Relaxed structures: R-3c Al2O3(01-12) on Pna21 LiB3O5(100)

3 cells of Al2O3(01-12) on 2 of LiB3O5(100), with [01-1-1] along [001]; the film is strained by +2.9% and +1.1% in the plane and −1.2% along its normal. The learned potential PET-MAD placed the film on the substrate, for up to three pairs of terminations. DFT then relaxed up to 6 Å on each side of the interface, with the rest of the substrate held and the rest of the film rigid, and the same atoms of each slab alone.

The strained slab of R-3c Al2O3(01-12) alone (60 Al and 90 O atoms), relaxed in r2SCAN+rVV10:
150
Lattice="5.168 0 0 0 14.6557 0 0 0 28.8" pbc="T T F"
O 2.343 2.949 6.536
O 4.927 3.798 6.536
O 2.343 7.835 6.536
O 4.927 8.683 6.536
O 2.343 12.72 6.536
O 4.927 13.568 6.536
Al 0.659 2.304 6.937
Al 3.243 4.444 6.937
Al 0.659 7.189 6.937
Al 3.243 9.329 6.937
Al 0.659 12.074 6.937
Al 3.243 14.215 6.937
O 1.773 0.672 7.413
O 4.357 1.191 7.413
O 1.773 5.557 7.413
O 4.357 6.076 7.412
O 1.773 10.442 7.413
O 4.357 10.961 7.413
Al 2.913 2.134 8.173
Al 0.328 4.614 8.173
Al 2.913 7.019 8.173
Al 0.328 9.499 8.173
Al 2.913 11.905 8.172
Al 0.328 14.384 8.173
O 1.043 2.906 8.642
O 3.627 3.842 8.642
O 1.043 7.791 8.642
O 3.627 8.727 8.642
O 1.043 12.676 8.642
O 3.627 13.613 8.642
O 0.238 0.462 9.889
O 2.822 1.401 9.888
O 0.237 5.347 9.889
O 2.822 6.286 9.888
O 0.237 10.232 9.889
O 2.822 11.172 9.888
Al 0.988 2.152 10.292
Al 3.572 4.597 10.293
Al 0.988 7.037 10.292
Al 3.572 9.482 10.293
Al 0.988 11.922 10.292
Al 3.572 14.367 10.293
O 4.716 3.105 10.986
O 2.131 3.643 10.985
O 4.715 7.99 10.985
O 2.131 8.529 10.985
O 4.715 12.875 10.986
O 2.132 13.414 10.985
Al 3.274 2.149 11.651
Al 0.69 4.6 11.652
Al 3.274 7.035 11.651
Al 0.69 9.485 11.652
Al 3.274 11.92 11.651
Al 0.69 14.37 11.652
O 4.028 0.454 12.011
O 1.445 1.409 12.01
O 4.028 5.339 12.011
O 1.445 6.294 12.01
O 4.028 10.224 12.011
O 1.445 11.179 12.01
O 3.179 2.898 13.345
O 0.598 3.852 13.345
O 3.179 7.783 13.345
O 0.598 8.737 13.345
O 3.179 12.668 13.345
O 0.598 13.622 13.345
Al 1.354 2.156 13.704
Al 3.936 4.592 13.705
Al 1.354 7.042 13.704
Al 3.936 9.477 13.705
Al 1.354 11.927 13.704
Al 3.936 14.362 13.705
O 2.492 0.659 14.394
O 5.074 1.205 14.392
O 2.492 5.544 14.394
O 5.074 6.09 14.392
O 2.492 10.43 14.394
O 5.074 10.975 14.392
Al 3.63 2.157 15.084
Al 1.046 4.592 15.083
Al 3.63 7.042 15.084
Al 1.046 9.477 15.083
Al 3.63 11.928 15.084
Al 1.046 14.362 15.083
O 1.8 2.896 15.443
O 4.385 3.852 15.442
O 1.8 7.781 15.443
O 4.385 8.737 15.442
O 1.8 12.667 15.443
O 4.385 13.622 15.442
O 0.951 0.455 16.777
O 3.538 1.409 16.776
O 0.951 5.34 16.777
O 3.538 6.294 16.776
O 0.951 10.225 16.777
O 3.538 11.18 16.776
Al 1.708 2.149 17.136
Al 4.294 4.599 17.135
Al 1.708 7.034 17.136
Al 4.294 9.484 17.135
Al 1.708 11.92 17.136
Al 4.294 14.37 17.135
O 0.264 3.102 17.825
O 2.846 3.647 17.824
O 0.264 7.987 17.825
O 2.846 8.532 17.824
O 0.264 12.872 17.825
O 2.846 13.418 17.824
Al 3.987 2.151 18.509
Al 1.403 4.597 18.51
Al 3.987 7.037 18.509
Al 1.403 9.482 18.51
Al 3.987 11.922 18.509
Al 1.403 14.368 18.51
O 4.74 0.463 18.905
O 2.155 1.4 18.904
O 4.74 5.348 18.905
O 2.155 6.285 18.904
O 4.74 10.233 18.905
O 2.155 11.171 18.904
O 3.93 2.908 20.158
O 1.347 3.841 20.157
O 3.93 7.793 20.158
O 1.347 8.726 20.157
O 3.93 12.679 20.158
O 1.347 13.611 20.157
Al 2.062 2.134 20.625
Al 4.647 4.616 20.625
Al 2.062 7.019 20.625
Al 4.647 9.501 20.625
Al 2.062 11.904 20.625
Al 4.647 14.386 20.625
O 3.205 0.672 21.392
O 0.621 1.191 21.39
O 3.205 5.557 21.392
O 0.621 6.076 21.39
O 3.205 10.443 21.392
O 0.621 10.961 21.39
Al 4.319 2.305 21.862
Al 1.736 4.444 21.862
Al 4.319 7.19 21.862
Al 1.736 9.329 21.862
Al 4.319 12.075 21.862
Al 1.736 14.214 21.862
O 2.637 2.949 22.266
O 0.052 3.799 22.265
O 2.637 7.834 22.266
O 0.052 8.685 22.265
O 2.637 12.72 22.266
O 0.052 13.57 22.265

The interface (60 Al, 60 B, 20 Li and 190 O atoms), relaxed in r2SCAN+rVV10:
330
Lattice="5.168 0 0 0 14.6557 0 0 0 50.4" pbc="T T F"
O 3.68 0.762 6.524
O 3.68 8.09 6.524
B 3.414 2.059 6.991
B 3.414 9.387 6.991
B 2.969 7.091 7.098
B 2.969 14.419 7.098
O 4.255 3.017 7.214
O 4.255 10.345 7.214
O 2.062 2.289 7.427
O 3.583 5.865 7.358
O 2.062 9.616 7.427
O 3.583 13.193 7.358
O 1.71 7.278 7.615
O 1.71 14.605 7.615
Li 2.756 4.109 7.75
Li 2.756 11.436 7.75
B 1.464 1.24 8.065
B 1.464 8.568 8.065
B 4.419 6.055 8.448
B 4.419 13.383 8.448
O 0.214 5.122 8.757
O 0.214 12.449 8.757
Li 5.064 3.164 8.88
Li 5.064 10.492 8.88
O 0.797 1.462 9.218
O 4.262 7.159 9.195
O 0.797 8.789 9.218
O 4.262 14.487 9.195
B 1.234 5.503 9.625
B 1.234 12.831 9.625
O 2.259 4.604 9.657
O 2.259 11.932 9.657
B 0.185 0.371 9.999
B 0.185 7.699 9.999
O 1.188 6.656 10.337
O 1.188 13.984 10.337
O 3.782 2.988 10.499
O 3.782 10.316 10.499
B 2.855 4.081 10.879
B 2.855 11.409 10.879
O 4.806 0.922 11.229
B 3.791 1.84 11.215
O 4.806 8.25 11.229
B 3.791 9.168 11.215
O 3.61 5.173 11.532
O 3.61 12.501 11.532
O 1.802 3.636 11.788
Li 2.576 6.838 11.809
O 1.802 10.964 11.788
Li 2.576 14.166 11.809
O 2.729 1.467 12.028
O 2.729 8.795 12.028
B 1.827 2.453 12.436
B 1.827 9.78 12.436
B 4.411 4.875 12.595
B 4.411 12.203 12.595
O 0.145 5.861 13.004
O 0.145 13.188 13.004
Li 5.16 0.49 13.222
O 4.386 3.692 13.243
Li 5.16 7.818 13.222
O 4.386 11.02 13.243
O 1.026 2.155 13.499
O 1.026 9.482 13.499
B 1.218 5.494 13.809
O 2.232 6.413 13.805
B 1.218 12.822 13.809
O 2.232 13.741 13.805
B 0.273 3.248 14.156
B 0.273 10.576 14.156
O 1.223 4.335 14.515
O 1.223 11.663 14.515
O 3.807 0.671 14.667
O 3.807 7.999 14.667
B 2.857 6.912 15.026
B 2.857 14.24 15.026
B 3.802 1.83 15.374
O 4.816 2.749 15.378
B 3.802 9.158 15.374
O 4.816 10.077 15.378
O 3.61 5.818 15.683
O 3.61 13.146 15.683
O 1.802 0.028 15.939
O 1.802 7.356 15.939
Li 2.576 4.154 15.96
Li 2.576 11.482 15.96
O 2.729 2.197 16.179
O 2.729 9.524 16.179
B 1.827 1.211 16.587
B 1.827 8.539 16.587
B 4.411 6.116 16.746
B 4.411 13.444 16.746
O 0.145 5.131 17.155
O 0.145 12.459 17.155
Li 5.16 3.174 17.373
O 4.386 7.3 17.394
Li 5.16 10.502 17.373
O 4.386 14.628 17.394
O 1.026 1.51 17.65
O 1.026 8.837 17.65
O 2.232 4.579 17.956
B 1.218 5.498 17.96
O 2.232 11.907 17.956
B 1.218 12.826 17.96
B 0.273 0.416 18.307
B 0.273 7.743 18.307
O 1.223 6.657 18.666
O 1.223 13.985 18.666
O 3.807 2.993 18.818
O 3.807 10.321 18.818
B 2.857 4.08 19.177
B 2.857 11.408 19.177
O 4.816 0.915 19.529
B 3.802 1.834 19.525
O 4.816 8.243 19.529
B 3.802 9.162 19.525
O 3.61 5.173 19.834
O 3.61 12.501 19.834
O 1.802 3.636 20.09
Li 2.576 6.838 20.111
O 1.802 10.964 20.09
Li 2.576 14.166 20.111
O 2.729 1.467 20.33
O 2.729 8.795 20.33
B 1.827 2.453 20.738
B 1.827 9.78 20.738
B 4.411 4.875 20.897
B 4.411 12.203 20.897
O 0.145 5.861 21.306
O 0.145 13.188 21.306
Li 5.16 0.49 21.524
O 4.386 3.692 21.545
Li 5.16 7.818 21.524
O 4.386 11.02 21.545
O 1.03 2.171 21.821
O 1.02 9.475 21.783
B 1.208 5.462 22.112
O 2.259 6.346 22.056
B 1.227 12.818 22.111
O 2.285 13.685 22.108
B 0.282 10.574 22.438
B 0.232 3.246 22.475
O 1.235 11.638 22.788
O 1.161 4.342 22.881
O 3.802 0.683 22.983
O 3.785 7.954 23.002
B 2.708 6.965 23.28
B 2.989 14.143 23.349
O 4.821 10.047 23.647
B 3.741 1.806 23.727
O 4.716 2.774 23.686
B 3.832 9.125 23.685
O 1.565 7.622 23.904
Li 2.837 11.466 23.887
O 3.878 13.131 23.888
O 3.187 5.9 24.18
O 1.909 14.504 24.277
O 2.683 2.066 24.624
Li 2.428 4.104 24.591
O 2.815 9.512 24.576
B 1.771 8.644 24.741
B 1.773 1.02 24.917
B 3.879 6.028 25.322
B 4.082 13.019 25.306
Li 0.163 3.075 25.539
O 0.211 12.137 25.61
O 2.727 12.186 25.691
O 0.746 1.248 25.808
O 4.446 4.906 25.85
O 4.151 7.308 25.893
O 0.939 8.746 25.857
B 0.359 7.469 26.001
Li 4.94 10.34 26.03
B 1.475 12.676 25.953
O 4.194 14.188 26.085
O 1.111 6.416 26.244
B 0.193 0.106 26.598
O 1.407 4.106 26.654
B 0.47 5.173 26.685
O 1.374 13.815 26.765
O 0.051 0.519 28.042
O 0.038 5.371 28.12
O 5.165 10.179 28.102
O 2.657 1.278 28.223
O 2.591 10.992 28.206
O 2.639 6.088 28.27
Al 1.898 4.45 28.388
Al 1.897 14.327 28.427
Al 1.706 9.477 28.53
Al 4.299 1.961 28.64
Al 4.229 6.848 28.596
Al 4.282 11.689 28.567
O 0.598 7.892 29.012
O 3.193 8.403 29.044
O 0.644 2.988 29.098
O 3.317 3.505 29.079
O 0.597 12.746 29.101
O 3.272 13.267 29.055
Al 2.031 1.984 29.822
Al 4.75 4.462 29.84
Al 1.983 6.853 29.802
Al 4.63 9.354 29.811
Al 2.03 11.782 29.82
Al 4.723 14.18 29.833
O 1.339 0.273 30.204
O 1.341 5.151 30.237
O 3.999 1.21 30.282
O 4.018 6.139 30.282
O 1.298 10.078 30.251
O 3.919 11.021 30.273
O 2.178 2.726 31.513
O 4.759 3.679 31.538
O 2.149 7.617 31.5
O 4.738 8.574 31.516
O 2.165 12.516 31.52
O 4.758 13.45 31.539
Al 4.009 1.989 31.921
Al 1.421 4.426 31.914
Al 4.003 6.877 31.918
Al 1.402 9.312 31.909
Al 3.998 11.762 31.923
Al 1.418 14.2 31.911
O 2.858 0.493 32.603
O 0.283 1.033 32.606
O 2.858 5.381 32.605
O 0.277 5.923 32.618
O 2.848 10.263 32.606
O 0.27 10.807 32.612
Al 1.715 1.989 33.279
Al 4.299 4.424 33.278
Al 1.715 6.875 33.279
Al 4.299 9.309 33.278
Al 1.715 11.76 33.279
Al 4.299 14.195 33.278
O 3.546 2.728 33.638
O 0.96 3.684 33.637
O 3.546 7.614 33.638
O 0.96 8.569 33.637
O 3.546 12.499 33.638
O 0.96 13.454 33.637
O 4.395 0.287 34.972
O 1.808 1.241 34.972
O 4.395 5.172 34.972
O 1.808 6.127 34.972
O 4.395 10.058 34.972
O 1.808 11.012 34.972
Al 3.638 1.981 35.332
Al 1.052 4.431 35.331
Al 3.638 6.867 35.332
Al 1.052 9.317 35.331
Al 3.638 11.752 35.332
Al 1.052 14.202 35.331
O 5.082 2.934 36.021
O 2.5 3.479 36.019
O 5.082 7.819 36.021
O 2.5 8.365 36.019
O 5.082 12.704 36.021
O 2.5 13.25 36.019
Al 1.359 1.982 36.71
Al 3.943 4.432 36.711
Al 1.359 6.867 36.71
Al 3.943 9.317 36.711
Al 1.359 11.752 36.71
Al 3.943 14.202 36.711
O 0.606 0.286 37.07
O 3.188 1.241 37.069
O 0.606 5.171 37.07
O 3.188 6.126 37.069
O 0.606 10.056 37.07
O 3.188 11.011 37.069
O 1.455 2.73 38.404
O 4.035 3.684 38.403
O 1.455 7.615 38.404
O 4.035 8.569 38.403
O 1.455 12.5 38.404
O 4.035 13.454 38.403
Al 3.28 1.989 38.762
Al 0.698 4.424 38.763
Al 3.28 6.874 38.762
Al 0.698 9.309 38.763
Al 3.28 11.759 38.762
Al 0.698 14.194 38.763
O 2.142 0.491 39.452
O 4.728 1.037 39.451
O 2.142 5.376 39.452
O 4.728 5.922 39.451
O 2.142 10.262 39.452
O 4.728 10.807 39.451
Al 1.002 1.987 40.137
Al 3.586 4.426 40.137
Al 1.002 6.872 40.137
Al 3.586 9.312 40.137
Al 1.002 11.757 40.137
Al 3.586 14.197 40.137
O 2.834 2.738 40.532
O 0.25 3.675 40.532
O 2.834 7.623 40.532
O 0.25 8.56 40.532
O 2.834 12.508 40.532
O 0.25 13.445 40.532
O 3.643 0.298 41.785
O 1.058 1.231 41.785
O 3.643 5.183 41.785
O 1.058 6.116 41.785
O 3.643 10.068 41.785
O 1.058 11.001 41.785
Al 2.927 2.005 42.252
Al 0.343 4.409 42.252
Al 2.927 6.891 42.252
Al 0.343 9.294 42.252
Al 2.927 11.776 42.252
Al 0.343 14.179 42.252
O 4.368 2.947 43.019
O 1.785 3.466 43.018
O 4.368 7.832 43.019
O 1.785 8.351 43.018
O 4.368 12.717 43.019
O 1.785 13.236 43.018
Al 0.669 1.833 43.489
Al 3.254 4.58 43.489
Al 0.669 6.718 43.489
Al 3.254 9.465 43.489
Al 0.669 11.604 43.489
Al 3.254 14.35 43.489
O 4.937 0.339 43.893
O 2.353 1.189 43.893
O 4.937 5.224 43.893
O 2.353 6.074 43.893
O 4.937 10.109 43.893
O 2.353 10.96 43.893
